Relaxed structures: I4/mmm Y2BiO2(101) on R-3m Al4C3(0001)

3 cells of Y2BiO2(101) on 8 of Al4C3(0001), with [13-1] along [41-50]; the film is strained by −0.2% and −4.5% in the plane and +1.6% along its normal. The learned potential PET-MAD placed the film on the substrate, for up to three pairs of terminations. DFT then relaxed up to 6 Å on each side of the interface, with the rest of the substrate held and the rest of the film rigid, and the same atoms of each slab alone.

The interface (96 Al, 12 Bi, 72 C, 24 O and 24 Y atoms), relaxed in r2SCAN+rVV10:
228
Lattice="-1.6652 8.6527 0 -8.3261 -2.8842 0 0 0 51.84" pbc="T T F"
Al -8.328 -0.966 6.694
Al -4.997 -0.966 6.694
Al -6.663 1.918 6.694
Al -3.332 1.918 6.694
Al -8.328 4.802 6.694
Al -4.997 4.802 6.694
Al -1.667 4.802 6.694
Al -3.332 7.687 6.694
C -6.663 -0.005 6.931
C -3.332 -0.005 6.931
C -8.328 2.879 6.931
C -4.997 2.879 6.931
C -1.667 2.879 6.931
C -6.663 5.763 6.931
C -3.332 5.763 6.931
C -1.667 8.647 6.931
Al -6.659 -0.004 8.873
Al -3.329 -0.004 8.873
Al -8.324 2.881 8.873
Al -4.994 2.881 8.873
Al -1.663 2.881 8.873
Al -9.989 5.765 8.873
Al -6.659 5.765 8.873
Al -3.328 5.765 8.873
C -8.326 -0.965 9.88
C -4.996 -0.965 9.88
C -6.661 1.919 9.88
C -3.33 1.919 9.88
C -8.326 4.804 9.88
C -4.996 4.804 9.88
C -1.665 4.804 9.88
C -3.33 7.688 9.88
Al -6.66 -1.928 10.861
Al -8.325 0.957 10.861
Al -4.994 0.957 10.861
Al -1.664 0.957 10.861
Al -6.66 3.841 10.861
Al -3.329 3.841 10.861
Al -4.994 6.725 10.861
Al -1.664 6.725 10.861
C -6.661 -1.923 12.77
C -8.326 0.961 12.77
C -4.996 0.961 12.77
C -1.665 0.961 12.77
C -6.661 3.846 12.77
C -3.33 3.846 12.77
C -4.996 6.73 12.77
C -1.665 6.73 12.77
Al -8.326 -0.961 13.107
Al -4.996 -0.961 13.107
Al -6.661 1.923 13.107
Al -3.33 1.923 13.107
Al -8.326 4.807 13.107
Al -4.996 4.807 13.107
Al -1.665 4.807 13.107
Al -3.33 7.691 13.107
Al -6.661 -1.923 14.926
Al -8.326 0.961 14.926
Al -4.996 0.961 14.926
Al -1.665 0.961 14.926
Al -6.661 3.846 14.926
Al -3.33 3.846 14.926
Al -4.996 6.73 14.926
Al -1.665 6.73 14.926
C -8.326 -0.961 15.263
C -4.996 -0.961 15.263
C -6.661 1.923 15.263
C -3.33 1.923 15.263
C -8.326 4.807 15.263
C -4.996 4.807 15.263
C -1.665 4.807 15.263
C -3.33 7.691 15.263
Al -8.326 -0.961 17.175
Al -4.996 -0.961 17.175
Al -6.661 1.923 17.175
Al -3.33 1.923 17.175
Al -8.326 4.807 17.175
Al -4.996 4.807 17.175
Al -1.665 4.807 17.175
Al -3.33 7.691 17.175
C -6.661 -1.923 18.166
C -8.326 0.961 18.166
C -4.996 0.961 18.166
C -1.665 0.961 18.166
C -6.661 3.846 18.166
C -3.33 3.846 18.166
C -4.996 6.73 18.166
C -1.665 6.73 18.166
Al -6.661 0 19.157
Al -3.33 0 19.157
Al 0 0 19.157
Al -8.326 2.884 19.157
Al -4.996 2.884 19.157
Al -1.665 2.884 19.157
Al -6.661 5.768 19.157
Al -3.33 5.768 19.157
C -6.661 0 21.07
C -3.33 0 21.07
C 0 0 21.07
C -8.326 2.884 21.07
C -4.996 2.884 21.07
C -1.665 2.884 21.07
C -6.661 5.768 21.07
C -3.33 5.768 21.07
Al -6.661 -1.923 21.407
Al -8.326 0.961 21.407
Al -4.996 0.961 21.407
Al -1.665 0.961 21.407
Al -6.661 3.846 21.407
Al -3.33 3.846 21.407
Al -4.996 6.73 21.407
Al -1.665 6.73 21.407
Al -6.661 0 23.225
Al -3.33 0 23.225
Al 0 0 23.225
Al -8.326 2.884 23.225
Al -4.996 2.884 23.225
Al -1.665 2.884 23.225
Al -6.661 5.768 23.225
Al -3.33 5.768 23.225
C -6.661 -1.923 23.563
C -8.326 0.961 23.563
C -4.996 0.961 23.563
C -1.665 0.961 23.563
C -6.661 3.846 23.563
C -3.33 3.846 23.563
C -4.996 6.73 23.563
C -1.665 6.73 23.563
Al -6.685 -1.908 25.49
Al -8.329 0.953 25.489
Al -4.99 1.008 25.456
Al -1.669 0.971 25.484
Al -3.283 3.827 25.459
Al -6.659 3.86 25.477
Al -4.985 6.74 25.488
Al -1.696 6.666 25.466
C -3.321 0.02 26.448
C -4.992 2.892 26.411
C -6.666 0.019 26.459
C -0.013 0.009 26.459
C -8.355 2.856 26.451
C -1.664 2.873 26.501
C -6.665 5.777 26.522
C -3.299 5.756 26.453
Al -4.987 -0.831 27.387
Al -8.445 4.722 27.404
Al -4.864 4.735 27.39
Al -6.661 1.953 27.457
Al -3.382 1.961 27.503
Al -3.284 7.76 27.491
Al -8.361 -0.99 27.57
Al -1.685 4.728 27.552
Al -6.638 5.766 28.97
C -4.982 -0.991 29.32
C -8.233 4.733 29.3
C -4.978 4.874 29.285
C -6.702 1.915 29.365
C -3.482 1.942 29.408
C -3.262 7.788 29.428
C -8.293 -0.967 29.529
Al -6.612 0.021 29.545
C -1.742 4.748 29.545
Al -3.338 0.02 29.602
Al -8.363 2.824 29.632
Al -3.354 5.868 29.559
Al -1.758 2.728 29.9
Al -5.149 2.981 29.876
Al -9.814 5.717 29.926
O -5.465 3.543 31.643
O -1.957 2.338 31.743
O -9.142 5.767 31.675
Y -6.812 5.49 31.794
Y -3.303 3.982 32.25
Y -8.201 -0.853 32.266
Y -2.858 0.811 33.464
Y -6.243 2.53 33.48
O -7.446 4.401 33.499
Y -9.665 4.533 33.49
O -0.717 0.707 33.721
O -4.024 2.618 33.706
Bi -4.328 6.297 34.093
Bi -5.695 -0.599 34.153
Bi -0.847 4.334 34.43
O -5.965 3.116 35.54
O -9.303 5.044 35.546
O -2.64 1.194 35.562
Y -7.115 4.974 35.842
Y -0.433 1.18 35.932
Y -3.759 3.094 35.927
Y -3.44 -0.201 37.127
Y -6.77 1.721 37.127
Y -1.774 6.528 37.127
O -1.249 -0.24 37.409
O -4.58 1.683 37.409
O -7.91 3.606 37.409
Bi -6.378 -1.436 38.349
Bi -1.383 3.371 38.349
Bi -4.713 5.294 38.349
O -3.186 0.262 39.288
O -6.516 2.185 39.288
O -1.52 6.992 39.288
Y -0.995 0.222 39.569
Y -4.326 2.144 39.569
Y -7.656 4.067 39.569
Y -3.95 -1.056 40.894
Y -7.281 0.867 40.894
Y -2.285 5.674 40.894
O -5.088 0.818 41.181
O -8.418 2.741 41.181
O -3.422 7.548 41.181
Bi -6.845 -2.228 42.095
Bi -1.85 2.579 42.095
Bi -5.18 4.502 42.095
O -3.692 -0.608 43.123
O -7.023 1.314 43.123
O -2.027 6.122 43.123
Y -4.779 1.356 43.306
Y -8.109 3.279 43.306
Y -3.114 8.086 43.306
Y -4.163 -1.422 45.041
Y -7.494 0.501 45.041
Y -2.498 5.308 45.041
Bi -2.135 2.085 45.134
Bi -5.465 4.008 45.134
Bi -8.796 5.931 45.134
O -5.357 0.356 45.204
O -8.688 2.279 45.204
O -3.692 7.086 45.204

The strained slab of I4/mmm Y2BiO2(101) alone (12 Bi, 24 O and 24 Y atoms), relaxed in r2SCAN+rVV10:
60
Lattice="-1.6652 8.6527 0 -8.3261 -2.8842 0 0 0 26.88" pbc="T T F"
O -2.143 2.074 6.708
O -5.473 4.001 6.709
O -8.801 5.923 6.709
Y -8.334 -0.957 7.171
Y -3.339 3.85 7.171
Y -6.666 5.777 7.175
Y -2.904 0.758 8.442
Y -6.232 2.687 8.444
Y -9.56 4.608 8.443
O -0.728 0.682 8.677
O -4.057 2.604 8.677
O -7.385 4.533 8.681
Bi -5.827 -0.452 9.233
Bi -9.153 1.469 9.233
Bi -4.154 6.273 9.233
O -2.633 1.226 10.543
O -5.962 3.153 10.545
O -9.292 5.075 10.545
Y -0.436 1.187 10.904
Y -3.766 3.109 10.904
Y -7.097 5.032 10.909
Y -3.436 -0.174 12.118
Y -6.767 1.748 12.118
Y -1.771 6.556 12.118
O -1.246 -0.213 12.4
O -4.576 1.71 12.4
O -7.907 3.633 12.4
Bi -6.375 -1.409 13.34
Bi -1.379 3.398 13.34
Bi -4.71 5.321 13.34
O -3.182 0.289 14.279
O -6.513 2.212 14.279
O -1.517 7.019 14.279
Y -0.992 0.249 14.56
Y -4.322 2.172 14.56
Y -7.653 4.095 14.56
Y -3.947 -1.029 15.885
Y -7.277 0.894 15.885
Y -2.282 5.701 15.885
O -5.084 0.845 16.173
O -8.415 2.768 16.173
O -3.419 7.575 16.173
Bi -6.842 -2.201 17.087
Bi -1.846 2.606 17.087
Bi -5.177 4.529 17.087
O -3.689 -0.581 18.114
O -7.019 1.342 18.114
O -2.024 6.149 18.114
Y -4.775 1.383 18.297
Y -8.106 3.306 18.297
Y -3.11 8.113 18.297
Y -4.16 -1.395 20.032
Y -7.49 0.528 20.032
Y -2.495 5.335 20.032
Bi -2.131 2.112 20.125
Bi -5.462 4.035 20.125
Bi -8.792 5.958 20.125
O -5.354 0.383 20.195
O -8.684 2.306 20.195
O -3.689 7.113 20.195

The interface (96 Al, 12 Bi, 72 C, 24 O and 24 Y atoms), relaxed in r2SCAN+rVV10:
228
Lattice="-1.6652 8.6527 0 -8.3261 -2.8842 0 0 0 51.84" pbc="T T F"
Al -8.328 -0.966 6.664
Al -4.997 -0.966 6.664
Al -6.663 1.918 6.664
Al -3.332 1.918 6.664
Al -8.328 4.802 6.664
Al -4.997 4.802 6.664
Al -1.667 4.802 6.664
Al -3.332 7.687 6.664
C -6.663 -0.005 6.901
C -3.332 -0.005 6.901
C -8.328 2.879 6.901
C -4.997 2.879 6.901
C -1.667 2.879 6.901
C -6.663 5.763 6.901
C -3.332 5.763 6.901
C -1.667 8.647 6.901
Al -6.659 -0.004 8.842
Al -3.329 -0.004 8.842
Al -8.324 2.881 8.842
Al -4.994 2.881 8.842
Al -1.663 2.881 8.842
Al -9.989 5.765 8.842
Al -6.659 5.765 8.842
Al -3.328 5.765 8.842
C -8.326 -0.965 9.849
C -4.996 -0.965 9.849
C -6.661 1.919 9.849
C -3.33 1.919 9.849
C -8.326 4.804 9.849
C -4.996 4.804 9.849
C -1.665 4.804 9.849
C -3.33 7.688 9.849
Al -6.66 -1.928 10.831
Al -8.325 0.957 10.831
Al -4.994 0.957 10.831
Al -1.664 0.957 10.831
Al -6.66 3.841 10.831
Al -3.329 3.841 10.831
Al -4.994 6.725 10.831
Al -1.664 6.725 10.831
C -6.661 -1.923 12.74
C -8.326 0.961 12.74
C -4.996 0.961 12.74
C -1.665 0.961 12.74
C -6.661 3.846 12.74
C -3.33 3.846 12.74
C -4.996 6.73 12.74
C -1.665 6.73 12.74
Al -8.326 -0.961 13.077
Al -4.996 -0.961 13.077
Al -6.661 1.923 13.077
Al -3.33 1.923 13.077
Al -8.326 4.807 13.077
Al -4.996 4.807 13.077
Al -1.665 4.807 13.077
Al -3.33 7.691 13.077
Al -6.661 -1.923 14.896
Al -8.326 0.961 14.896
Al -4.996 0.961 14.896
Al -1.665 0.961 14.896
Al -6.661 3.846 14.896
Al -3.33 3.846 14.896
Al -4.996 6.73 14.896
Al -1.665 6.73 14.896
C -8.326 -0.961 15.233
C -4.996 -0.961 15.233
C -6.661 1.923 15.233
C -3.33 1.923 15.233
C -8.326 4.807 15.233
C -4.996 4.807 15.233
C -1.665 4.807 15.233
C -3.33 7.691 15.233
Al -8.326 -0.961 17.145
Al -4.996 -0.961 17.145
Al -6.661 1.923 17.145
Al -3.33 1.923 17.145
Al -8.326 4.807 17.145
Al -4.996 4.807 17.145
Al -1.665 4.807 17.145
Al -3.33 7.691 17.145
C -6.661 -1.923 18.136
C -8.326 0.961 18.136
C -4.996 0.961 18.136
C -1.665 0.961 18.136
C -6.661 3.846 18.136
C -3.33 3.846 18.136
C -4.996 6.73 18.136
C -1.665 6.73 18.136
Al -6.661 0 19.127
Al -3.33 0 19.127
Al 0 0 19.127
Al -8.326 2.884 19.127
Al -4.996 2.884 19.127
Al -1.665 2.884 19.127
Al -6.661 5.768 19.127
Al -3.33 5.768 19.127
C -6.661 0 21.039
C -3.33 0 21.039
C 0 0 21.039
C -8.326 2.884 21.039
C -4.996 2.884 21.039
C -1.665 2.884 21.039
C -6.661 5.768 21.039
C -3.33 5.768 21.039
Al -6.661 -1.923 21.377
Al -8.326 0.961 21.377
Al -4.996 0.961 21.377
Al -1.665 0.961 21.377
Al -6.661 3.846 21.377
Al -3.33 3.846 21.377
Al -4.996 6.73 21.377
Al -1.665 6.73 21.377
Al -6.661 0 23.195
Al -3.33 0 23.195
Al 0 0 23.195
Al -8.326 2.884 23.195
Al -4.996 2.884 23.195
Al -1.665 2.884 23.195
Al -6.661 5.768 23.195
Al -3.33 5.768 23.195
C -6.661 -1.923 23.532
C -8.326 0.961 23.532
C -4.996 0.961 23.532
C -1.665 0.961 23.532
C -6.661 3.846 23.532
C -3.33 3.846 23.532
C -4.996 6.73 23.532
C -1.665 6.73 23.532
Al -1.713 0.93 25.424
Al -6.627 3.907 25.434
Al -4.947 6.699 25.43
Al -1.693 6.733 25.445
Al -6.637 -1.937 25.459
Al -5.025 0.949 25.453
Al -8.332 0.979 25.463
Al -3.323 3.852 25.458
C -3.331 -0.004 26.392
C -8.333 2.894 26.417
C -4.992 2.93 26.422
C -1.683 2.877 26.433
C -6.63 5.754 26.429
C -1.688 8.623 26.397
C -6.657 0.001 26.513
C -3.316 5.774 26.475
Al -8.426 -1.073 27.325
Al -4.817 -1.047 27.386
Al -3.394 1.917 27.431
Al -6.642 2.143 27.42
Al -8.416 4.727 27.446
Al -4.936 4.844 27.525
Al -1.635 4.855 27.506
Al -3.385 7.734 27.502
Al -6.644 -0.01 28.828
C -8.256 -0.981 29.238
C -5.042 -0.989 29.294
C -6.548 1.881 29.316
C -3.358 1.994 29.333
Al -1.629 2.785 29.416
C -8.421 4.666 29.362
C -3.445 7.818 29.422
C -1.627 4.751 29.453
C -5.005 4.94 29.502
Al -6.829 5.724 29.482
Al -0.029 -0.003 29.702
Al -4.96 2.98 29.764
Al -3.203 5.918 29.811
Al -3.491 0.153 29.902
Al -8.194 2.756 29.962
Y -6.478 0.291 31.54
O -4.163 0.048 31.716
O -7.994 2.039 31.734
O -3.024 6.162 31.71
Y -5.169 6.545 31.799
Y -1.824 4.382 31.95
Bi -0.888 1.452 32.915
Bi -8.124 5.686 32.951
Bi -4.684 3.577 33.203
O -6.283 0.622 33.681
O -1.381 5.275 33.844
O -4.701 7.236 33.781
Y -4.071 0.526 33.989
Y -7.522 2.452 33.997
Y -2.539 7.097 33.964
Y -7.03 -0.679 35.41
Y -2.105 4.01 35.514
Y -5.445 5.983 35.476
O -4.839 -0.71 35.656
O -8.189 1.176 35.665
O -3.232 5.932 35.69
Bi -1.629 0.89 36.714
Bi -8.37 4.791 36.71
Bi -5.031 2.83 36.819
O -6.777 -0.219 37.558
O -1.781 4.588 37.558
O -5.112 6.511 37.558
Y -4.586 -0.26 37.84
Y -7.917 1.663 37.84
Y -2.921 6.47 37.84
Y -7.54 -1.564 39.16
Y -2.544 3.243 39.16
Y -5.875 5.165 39.16
O -5.349 -1.603 39.442
O -8.68 0.32 39.442
O -3.684 5.127 39.442
Bi -2.153 0.085 40.382
Bi -5.483 2.008 40.382
Bi -8.813 3.931 40.382
O -7.286 -1.111 41.338
O -2.29 3.696 41.338
O -5.621 5.619 41.338
Y -5.065 -1.11 41.552
Y -8.395 0.813 41.552
Y -3.4 5.62 41.552
Y -7.989 -2.329 43.056
Y -2.994 2.478 43.056
Y -6.324 4.401 43.056
O -0.802 2.427 43.237
O -4.133 4.35 43.237
O -7.463 6.273 43.237
Bi -2.564 -0.621 43.972
Bi -5.894 1.301 43.972
Bi -9.224 3.224 43.972
Y -5.436 -1.751 45.199
O -7.581 -1.619 45.239
Y -8.767 0.172 45.199
O -2.585 3.188 45.239
Y -3.771 4.979 45.199
O -5.916 5.111 45.239

The strained slab of I4/mmm Y2BiO2(101) alone (12 Bi, 24 O and 24 Y atoms), relaxed in r2SCAN+rVV10:
60
Lattice="-1.6652 8.6527 0 -8.3261 -2.8842 0 0 0 26.88" pbc="T T F"
O -4.463 -0.164 6.728
Y -6.596 0.081 6.72
O -7.876 1.805 6.728
O -2.929 6.433 6.711
Y -1.701 4.682 6.782
Y -5.059 6.622 6.783
Bi -0.972 1.524 7.802
Bi -8.16 5.675 7.803
Bi -4.559 3.609 8.079
O -6.287 0.617 8.726
O -1.334 5.324 8.738
O -4.687 7.26 8.738
Y -4.096 0.519 8.905
Y -7.467 2.465 8.904
Y -2.509 7.159 8.896
Y -7.048 -0.702 10.377
Y -2.076 4.047 10.414
Y -5.421 5.978 10.414
O -4.839 -0.727 10.6
O -8.173 1.198 10.6
O -3.201 5.961 10.624
Bi -1.636 0.905 11.717
Bi -8.359 4.787 11.716
Bi -5.002 2.838 11.766
O -6.763 -0.213 12.492
O -1.768 4.594 12.492
O -5.098 6.517 12.492
Y -4.573 -0.253 12.774
Y -7.903 1.67 12.774
Y -2.908 6.477 12.774
Y -7.527 -1.558 14.094
Y -2.531 3.249 14.094
Y -5.861 5.172 14.094
O -5.336 -1.597 14.376
O -8.666 0.326 14.376
O -3.671 5.133 14.376
Bi -2.139 0.092 15.316
Bi -5.47 2.015 15.316
Bi -8.8 3.938 15.316
O -7.273 -1.105 16.272
O -2.277 3.702 16.272
O -5.607 5.625 16.272
Y -5.052 -1.104 16.486
Y -8.382 0.819 16.486
Y -3.386 5.626 16.486
Y -7.976 -2.323 17.99
Y -2.981 2.484 17.99
Y -6.311 4.407 17.99
O -0.789 2.434 18.171
O -4.119 4.356 18.171
O -7.45 6.279 18.171
Bi -2.55 -0.615 18.907
Bi -5.881 1.308 18.907
Bi -9.211 3.23 18.907
Y -5.423 -1.745 20.134
Y -8.754 0.178 20.134
Y -3.758 4.985 20.134
O -7.568 -1.612 20.174
O -2.572 3.195 20.174
O -5.902 5.117 20.174

The interface (96 Al, 12 Bi, 72 C, 24 O and 24 Y atoms), relaxed in r2SCAN+rVV10:
228
Lattice="-1.6652 8.6527 0 -8.3261 -2.8842 0 0 0 53.76" pbc="T T F"
Al -8.328 -0.966 7.316
Al -4.997 -0.966 7.316
Al -6.663 1.918 7.316
Al -3.332 1.918 7.316
Al -8.328 4.802 7.316
Al -4.997 4.802 7.316
Al -1.667 4.802 7.316
Al -3.332 7.687 7.316
C -6.663 -0.005 7.553
C -3.332 -0.005 7.553
C -8.328 2.879 7.553
C -4.997 2.879 7.553
C -1.667 2.879 7.553
C -6.663 5.763 7.553
C -3.332 5.763 7.553
C -1.667 8.647 7.553
Al -6.659 -0.004 9.495
Al -3.329 -0.004 9.495
Al -8.324 2.881 9.495
Al -4.994 2.881 9.495
Al -1.663 2.881 9.495
Al -9.989 5.765 9.495
Al -6.659 5.765 9.495
Al -3.328 5.765 9.495
C -8.326 -0.965 10.502
C -4.996 -0.965 10.502
C -6.661 1.919 10.502
C -3.33 1.919 10.502
C -8.326 4.804 10.502
C -4.996 4.804 10.502
C -1.665 4.804 10.502
C -3.33 7.688 10.502
Al -6.66 -1.928 11.483
Al -8.325 0.957 11.483
Al -4.994 0.957 11.483
Al -1.664 0.957 11.483
Al -6.66 3.841 11.483
Al -3.329 3.841 11.483
Al -4.994 6.725 11.483
Al -1.664 6.725 11.483
C -6.661 -1.923 13.392
C -8.326 0.961 13.392
C -4.996 0.961 13.392
C -1.665 0.961 13.392
C -6.661 3.846 13.392
C -3.33 3.846 13.392
C -4.996 6.73 13.392
C -1.665 6.73 13.392
Al -8.326 -0.961 13.729
Al -4.996 -0.961 13.729
Al -6.661 1.923 13.729
Al -3.33 1.923 13.729
Al -8.326 4.807 13.729
Al -4.996 4.807 13.729
Al -1.665 4.807 13.729
Al -3.33 7.691 13.729
Al -6.661 -1.923 15.548
Al -8.326 0.961 15.548
Al -4.996 0.961 15.548
Al -1.665 0.961 15.548
Al -6.661 3.846 15.548
Al -3.33 3.846 15.548
Al -4.996 6.73 15.548
Al -1.665 6.73 15.548
C -8.326 -0.961 15.885
C -4.996 -0.961 15.885
C -6.661 1.923 15.885
C -3.33 1.923 15.885
C -8.326 4.807 15.885
C -4.996 4.807 15.885
C -1.665 4.807 15.885
C -3.33 7.691 15.885
Al -8.326 -0.961 17.797
Al -4.996 -0.961 17.797
Al -6.661 1.923 17.797
Al -3.33 1.923 17.797
Al -8.326 4.807 17.797
Al -4.996 4.807 17.797
Al -1.665 4.807 17.797
Al -3.33 7.691 17.797
C -6.661 -1.923 18.788
C -8.326 0.961 18.788
C -4.996 0.961 18.788
C -1.665 0.961 18.788
C -6.661 3.846 18.788
C -3.33 3.846 18.788
C -4.996 6.73 18.788
C -1.665 6.73 18.788
Al -6.661 0 19.779
Al -3.33 0 19.779
Al 0 0 19.779
Al -8.326 2.884 19.779
Al -4.996 2.884 19.779
Al -1.665 2.884 19.779
Al -6.661 5.768 19.779
Al -3.33 5.768 19.779
C -6.661 0 21.692
C -3.33 0 21.692
C 0 0 21.692
C -8.326 2.884 21.692
C -4.996 2.884 21.692
C -1.665 2.884 21.692
C -6.661 5.768 21.692
C -3.33 5.768 21.692
Al -6.661 -1.923 22.029
Al -8.326 0.961 22.029
Al -4.996 0.961 22.029
Al -1.665 0.961 22.029
Al -6.661 3.846 22.029
Al -3.33 3.846 22.029
Al -4.996 6.73 22.029
Al -1.665 6.73 22.029
Al -6.661 0 23.847
Al -3.33 0 23.847
Al 0 0 23.847
Al -8.326 2.884 23.847
Al -4.996 2.884 23.847
Al -1.665 2.884 23.847
Al -6.661 5.768 23.847
Al -3.33 5.768 23.847
C -6.661 -1.923 24.185
C -8.326 0.961 24.185
C -4.996 0.961 24.185
C -1.665 0.961 24.185
C -6.661 3.846 24.185
C -3.33 3.846 24.185
C -4.996 6.73 24.185
C -1.665 6.73 24.185
Al -6.655 -1.928 26.084
Al -8.306 0.976 26.099
Al -4.978 0.969 26.096
Al -1.692 0.975 26.102
Al -3.338 3.841 26.109
Al -6.649 3.854 26.1
Al -4.995 6.673 26.098
Al -1.65 6.745 26.083
C -6.647 0.004 27.068
C -3.332 0.019 27.089
C -8.312 2.895 27.068
C -4.981 2.883 27.123
C -1.667 2.884 27.126
C -3.342 5.748 27.083
C -9.988 5.764 27.054
C -6.647 5.761 27.099
Al -8.285 -0.986 28.033
Al -4.971 -0.942 28.036
Al -3.35 7.657 28.036
Al -6.632 1.949 28.105
Al -8.322 4.809 28.061
Al -1.662 4.853 28.053
Al -3.368 1.939 28.179
Al -5.006 4.741 28.199
C -3.338 7.645 29.938
C -8.276 -1.004 29.96
C -4.97 -0.916 29.955
C -6.657 1.927 30.026
C -8.336 4.829 29.987
C -1.648 4.839 29.976
Al -1.559 2.925 30.098
Al -6.653 0.013 30.216
C -3.265 1.95 30.183
C -5.042 4.764 30.178
Al -6.692 5.81 30.237
Al -1.707 8.611 30.15
Al -3.269 -0.016 30.269
Al -8.31 2.916 30.272
Al -3.344 5.751 30.331
Al -5.032 2.808 30.686
O -4.973 2.691 32.616
Bi -4.644 -0.912 32.791
Y -2.771 2.163 32.814
O -1.306 0.601 33.026
Bi -8.335 1.054 33.046
Y -5.857 4.608 33.226
O -7.976 4.755 33.184
Bi -2.725 5.501 33.223
Y -7.534 -2.148 33.359
Y -5.409 1.605 34.818
Y -1.987 -0.336 34.88
O -3.205 1.596 34.918
Y -8.597 3.623 34.928
O -6.363 3.538 35.072
O -9.784 5.48 35.169
Bi -4.887 -1.56 35.966
Bi -8.25 0.355 36.072
Bi -3.351 5.211 36.204
O -1.737 0.212 37.005
O -5.07 2.065 36.966
O -8.343 4.074 37.062
Y -2.894 2.047 37.221
Y -7.854 -2.712 37.338
Y -6.162 3.97 37.31
Y -5.812 0.791 38.627
Y -9.143 2.714 38.627
Y -4.147 7.521 38.627
O -3.622 0.753 38.909
O -6.952 2.676 38.909
O -1.956 7.483 38.909
Bi -8.751 -0.443 39.849
Bi -3.755 4.364 39.849
Bi -7.086 6.287 39.849
O -2.228 -0.668 40.787
O -5.558 1.255 40.787
O -8.889 3.178 40.787
Y -3.368 1.215 41.069
Y -6.698 3.137 41.069
Y -1.702 7.944 41.069
Y -6.364 -0.136 42.289
Y -1.368 4.671 42.289
Y -4.699 6.594 42.289
O -4.168 -0.179 42.668
O -7.498 1.744 42.668
O -2.502 6.551 42.668
Bi -0.98 1.49 43.845
Bi -4.311 3.413 43.845
Bi -7.641 5.336 43.845
O -6.094 0.333 44.542
O -1.098 5.14 44.542
O -4.429 7.063 44.542
Y -3.918 0.256 44.785
Y -7.249 2.179 44.785
Y -2.253 6.986 44.785
Y -6.82 -0.923 46.044
Y -1.824 3.884 46.044
Y -5.155 5.807 46.044
O -4.683 -1.071 46.491
O -8.014 0.852 46.491
O -3.018 5.659 46.491

The strained slab of I4/mmm Y2BiO2(101) alone (12 Bi, 24 O and 24 Y atoms), relaxed in r2SCAN+rVV10:
60
Lattice="-1.6652 8.6527 0 -8.3261 -2.8842 0 0 0 26.88" pbc="T T F"
Bi -4.394 -0.973 6.642
Bi -7.888 1.097 6.616
Bi -2.976 5.876 6.663
O -1.272 0.877 6.819
O -4.634 2.703 6.762
O -8.028 4.704 6.782
Y -5.908 4.422 6.893
Y -7.48 -2.15 7.045
Y -2.512 2.607 6.999
Y -1.93 -0.242 8.617
Y -5.276 1.649 8.596
Y -8.621 3.598 8.604
O -3.069 1.652 8.849
O -6.392 3.577 8.816
O -9.722 5.501 8.866
Bi -4.939 -1.513 9.641
Bi -8.226 0.393 9.601
Bi -3.209 5.175 9.671
O -5.013 2.133 10.745
O -1.672 0.224 10.765
O -8.329 4.058 10.753
Y -2.821 2.09 11.04
Y -6.14 4.01 11.022
Y -9.468 5.932 11.05
Y -5.777 0.791 12.33
Y -9.107 2.714 12.33
Y -4.112 7.521 12.33
O -3.587 0.752 12.612
O -6.917 2.675 12.612
O -1.921 7.482 12.612
Bi -8.716 -0.443 13.552
Bi -3.72 4.364 13.552
Bi -7.051 6.286 13.552
O -2.193 -0.669 14.491
O -5.523 1.254 14.491
O -8.853 3.177 14.491
Y -3.333 1.214 14.772
Y -6.663 3.137 14.772
Y -1.667 7.944 14.772
Y -6.329 -0.136 15.992
Y -1.333 4.671 15.992
Y -4.663 6.593 15.992
O -4.133 -0.18 16.372
O -7.463 1.743 16.372
O -2.467 6.55 16.372
Bi -0.945 1.49 17.548
Bi -4.276 3.412 17.548
Bi -7.606 5.335 17.548
O -6.059 0.333 18.245
O -1.063 5.14 18.245
O -4.394 7.062 18.245
Y -3.883 0.255 18.489
Y -7.214 2.178 18.489
Y -2.218 6.985 18.489
Y -6.785 -0.924 19.747
Y -1.789 3.883 19.747
Y -5.12 5.806 19.747
O -4.648 -1.071 20.194
O -7.978 0.851 20.194
O -2.983 5.658 20.194
